Relaxed structures: P21/c As2S3(010) on Fm-3m PbSe(111)

2 cells of As2S3(010) on 6 of PbSe(111), with [100] along [1-10]; the film is strained by +2.1% and −1.6% in the plane and +0.5% along its normal. The learned potential PET-MAD placed the film on the substrate, for up to three pairs of terminations. DFT then relaxed up to 6 Å on each side of the interface, with the rest of the substrate held and the rest of the film rigid, and the same atoms of each slab alone.

The interface (32 As, 42 Pb, 48 S and 42 Se atoms), relaxed in r2SCAN+rVV10:
164
Lattice="-2.1726 3.763 0 -19.5534 -11.2891 0 0 0 57.6" pbc="T T F"
Pb -17.485 -5.079 6.954
Pb -10.967 -1.316 6.954
Pb -4.45 2.447 6.954
Se -15.298 -6.323 8.33
Se -8.78 -2.56 8.33
Se -2.262 1.203 8.33
Se -17.317 -9.99 8.448
Se -10.799 -6.227 8.448
Se -4.281 -2.464 8.448
Pb -17.439 -7.553 10.128
Pb -10.921 -3.79 10.128
Pb -4.404 -0.027 10.128
Pb -15.219 -3.776 10.266
Pb -8.701 -0.013 10.266
Pb -2.183 3.751 10.266
Se -19.605 -8.81 11.954
Se -15.155 -8.747 12.022
Se -13.087 -5.048 11.954
Se -8.637 -4.984 12.022
Se -6.569 -1.284 11.954
Se -2.119 -1.221 12.022
Pb -17.381 -10.035 13.764
Pb -15.208 -6.272 13.764
Pb -10.863 -6.272 13.764
Pb -8.69 -2.509 13.764
Pb -4.345 -2.509 13.764
Pb -2.173 1.254 13.764
Se -17.381 -7.526 15.538
Se -13.036 -7.526 15.538
Se -10.863 -3.763 15.538
Se -6.518 -3.763 15.538
Se -4.345 0 15.538
Se 0 0 15.538
Pb -19.553 -8.78 17.312
Pb -15.208 -8.78 17.312
Pb -13.036 -5.017 17.312
Pb -8.69 -5.017 17.312
Pb -6.518 -1.254 17.312
Pb -2.173 -1.254 17.312
Se -17.381 -10.035 19.086
Se -15.208 -6.272 19.086
Se -10.863 -6.272 19.086
Se -8.69 -2.509 19.086
Se -4.345 -2.509 19.086
Se -2.173 1.254 19.086
Pb -17.381 -7.526 20.86
Pb -13.036 -7.526 20.86
Pb -10.863 -3.763 20.86
Pb -6.518 -3.763 20.86
Pb -4.345 0 20.86
Pb 0 0 20.86
Se -19.553 -8.78 22.634
Se -15.208 -8.78 22.634
Se -13.036 -5.017 22.634
Se -8.69 -5.017 22.634
Se -6.518 -1.254 22.634
Se -2.173 -1.254 22.634
Pb -17.381 -10.035 24.408
Pb -15.208 -6.272 24.408
Pb -10.863 -6.272 24.408
Pb -8.69 -2.509 24.408
Pb -4.345 -2.509 24.408
Pb -2.173 1.254 24.408
Se -4.371 0.012 26.146
Se -19.541 -11.241 26.218
Se -17.434 -7.542 26.171
Se -15.138 -3.782 26.212
Se -10.88 -3.791 26.167
Se -6.522 -3.747 26.161
Pb -6.503 -1.226 27.821
Pb -19.567 -8.758 27.913
Pb -12.998 -5.023 27.89
Pb -15.153 -8.711 28.017
Pb -10.737 -1.26 28.021
Pb -2.125 -1.177 28.08
Se -15.182 -6.232 29.671
Se -8.625 -2.51 29.68
Se -4.426 -2.478 29.688
Se -17.38 -9.927 29.806
Se -2.274 1.255 29.809
Se -12.872 -2.642 29.873
Pb -17.257 -7.336 31.085
Pb -10.558 -3.833 31.112
Pb -4.441 0.04 31.08
S -12.499 -6.653 33.244
S -6.854 -3.49 33.278
S -2.498 -1.106 33.364
S -16.584 -9.25 33.603
As -12.547 -3.421 33.846
As -9.66 -1.818 33.899
As -2.558 2.115 34.032
As -19.366 -7.585 34.219
S -15.552 -6.249 34.417
S -5.686 -0.61 34.352
S -9.568 -5.237 34.793
S -19.257 -11.028 35.117
As -13.446 -6.502 35.298
As -6.481 -2.535 35.298
As -3.654 -0.993 35.341
As -16.156 -8.132 35.54
S -12.881 -4.387 35.862
S -8.607 -2.004 35.923
S -3.04 1.081 35.981
S -18.289 -7.713 36.218
S -15.381 -5.763 38.151
S -5.605 -0.119 38.151
S -20.794 -8.872 38.334
S -11.017 -3.228 38.334
As -17.479 -5.215 38.868
As -7.702 0.43 38.868
As -20.229 -6.78 39.001
As -10.452 -1.136 39.001
S -12.209 -6.159 39.151
S -2.433 -0.514 39.151
S -18.182 -7.095 39.981
S -8.405 -1.45 39.981
As -14.258 -5.844 40.126
As -4.482 -0.2 40.126
As -11.505 -4.278 40.261
As -1.728 1.367 40.261
S -14.821 -7.931 40.799
S -5.044 -2.287 40.799
S -19.182 -10.463 40.974
S -9.405 -4.819 40.974
S -12.344 -6.604 42.981
S -2.568 -0.96 42.981
S -16.718 -9.139 43.17
S -6.941 -3.494 43.17
As -12.416 -3.381 43.703
As -2.639 2.264 43.703
As -19.448 -7.468 43.843
As -9.672 -1.823 43.843
S -15.522 -6.206 43.983
S -5.745 -0.561 43.983
S -19.323 -10.91 44.82
S -9.546 -5.265 44.82
As -13.475 -6.529 44.955
As -3.699 -0.884 44.955
As -16.214 -8.088 45.095
As -6.437 -2.444 45.095
S -12.915 -4.439 45.622
S -3.138 1.206 45.622
S -18.318 -7.555 45.813
S -8.541 -1.911 45.813
S -15.43 -5.612 47.905
S -5.653 0.033 47.905
S -20.932 -8.783 48.034
S -11.155 -3.139 48.034
As -18.166 -10.442 48.637
As -15.388 -8.861 48.573
As -8.389 -4.797 48.637
As -5.612 -3.216 48.573
S -12.293 -6.064 48.971
S -2.516 -0.42 48.971
S -18.278 -7.005 49.587
S -8.501 -1.361 49.587
As -14.355 -5.741 49.896
As -4.578 -0.096 49.896
As -11.564 -4.139 50.004
As -1.787 1.506 50.004
S -14.958 -7.837 50.54
S -5.182 -2.193 50.54
S -19.219 -10.306 50.634
S -9.442 -4.662 50.634

The strained slab of P21/c As2S3(010) alone (32 As and 48 S atoms), relaxed in r2SCAN+rVV10:
80
Lattice="-2.1726 3.763 0 -19.5534 -11.2891 0 0 0 30.72" pbc="T T F"
S -12.41 -6.689 6.702
S -2.634 -1.045 6.702
S -16.657 -9.151 6.81
S -6.882 -3.506 6.809
As -12.466 -3.424 7.342
As -2.689 2.221 7.342
As -19.45 -7.472 7.46
As -9.674 -1.827 7.46
S -15.525 -6.211 7.738
S -5.748 -0.566 7.737
S -19.333 -10.92 8.396
S -9.557 -5.275 8.396
As -13.473 -6.54 8.698
As -3.697 -0.895 8.698
As -16.234 -8.112 8.767
As -6.458 -2.467 8.766
S -12.872 -4.447 9.305
S -3.096 1.198 9.305
S -18.362 -7.62 9.445
S -8.586 -1.976 9.444
S -15.486 -5.658 11.53
S -5.709 -0.014 11.53
S -20.898 -8.767 11.714
S -11.122 -3.123 11.714
As -15.411 -8.873 12.248
As -5.634 -3.228 12.248
As -18.161 -10.438 12.38
As -8.384 -4.794 12.38
S -12.314 -6.054 12.531
S -2.537 -0.409 12.531
S -18.287 -6.99 13.361
S -8.51 -1.345 13.361
As -14.363 -5.739 13.506
As -4.586 -0.095 13.506
As -11.61 -4.173 13.64
As -1.833 1.472 13.64
S -14.926 -7.826 14.178
S -5.149 -2.181 14.178
S -19.287 -10.358 14.353
S -9.51 -4.713 14.353
S -12.449 -6.499 16.361
S -2.672 -0.855 16.361
S -16.822 -9.034 16.55
S -7.045 -3.389 16.55
As -12.52 -3.276 17.083
As -2.744 2.369 17.083
As -19.553 -7.363 17.223
As -9.776 -1.718 17.223
S -15.626 -6.101 17.363
S -5.849 -0.457 17.363
S -19.428 -10.805 18.2
S -9.651 -5.16 18.2
As -13.58 -6.424 18.334
As -3.803 -0.779 18.334
As -16.318 -7.983 18.475
As -6.542 -2.339 18.475
S -13.019 -4.334 19.001
S -3.243 1.311 19.001
S -18.422 -7.45 19.193
S -8.646 -1.806 19.193
S -15.535 -5.507 21.284
S -5.758 0.138 21.284
S -21.037 -8.678 21.414
S -11.26 -3.034 21.414
As -18.27 -10.337 22.016
As -15.493 -8.755 21.953
As -8.494 -4.692 22.016
As -5.716 -3.111 21.953
S -12.397 -5.959 22.351
S -2.621 -0.315 22.351
S -18.383 -6.9 22.967
S -8.606 -1.256 22.967
As -14.459 -5.636 23.276
As -4.683 0.009 23.276
As -11.669 -4.034 23.384
As -1.892 1.611 23.384
S -15.063 -7.732 23.92
S -5.286 -2.088 23.92
S -19.324 -10.201 24.014
S -9.547 -4.557 24.014
